Relaxed structures: CuSn with Ag on 4 of 10 Cu sites

The cell and atoms relaxed within their starting symmetry. The learned potential PET-MAD chose the sites of any additives.

The crystal (Ag4Cu6Sn10), relaxed in r2SCAN:
{"group": "P-1", "cell": {"a": 6.765, "b": 7.317, "c": 9.019, "alpha": 113.88, "beta": 91.17, "gamma": 90.07}, "sites": [["Ag", "2i", 0.0941, 0.2953, 0.5964], ["Ag", "2i", 0.2933, 0.8966, 0.7946], ["Cu", "1a", 0, 0, 0], ["Cu", "1e", 0.5, 0.5, 0], ["Cu", "2i", 0.2048, 0.5924, 0.1929], ["Cu", "2i", 0.4031, 0.1957, 0.4008], ["Sn", "2i", 0.0807, 0.971, 0.2802], ["Sn", "2i", 0.141, 0.618, 0.9124], ["Sn", "2i", 0.2754, 0.5709, 0.4804], ["Sn", "2i", 0.3392, 0.2261, 0.1072], ["Sn", "2i", 0.4669, 0.1879, 0.6981]]}
